Relaxed structures from a DFT study of gaseous IrFCl2; name: dichlorofluoroiridium

They can include metastable forms and fragments. An ion may have rearranged or come apart. Learned potentials proposed many of the starting structures.

The neutral form of IrFCl2 (2 Cl, 1 F and 1 Ir atoms, triplet), relaxed in ωB97X-D3(BJ):
4
pbc="F F F"
Ir 0.024 -0.36 -0.037
F 0.973 -0.81 -1.563
Cl 0.113 1.814 -0.192
Cl -1.111 -0.644 1.793

The cation of IrFCl2 (2 Cl, 1 F and 1 Ir atoms, charge +1, doublet), relaxed in ωB97X-D3(BJ):
4
pbc="F F F"
Ir -0.145 -0.107 -0.013
F -0.924 -1.698 -0.051
Cl -0.884 1.839 -0.154
Cl 1.953 -0.033 0.218

The anion of IrFCl2 (2 Cl, 1 F and 1 Ir atoms, charge -1, doublet), relaxed in ωB97X-D3(BJ):
4
pbc="F F F"
Ir 0.018 -0.474 -0.033
F 1.02 -0.723 -1.677
Cl 0.127 1.764 -0.195
Cl -1.165 -0.566 1.904
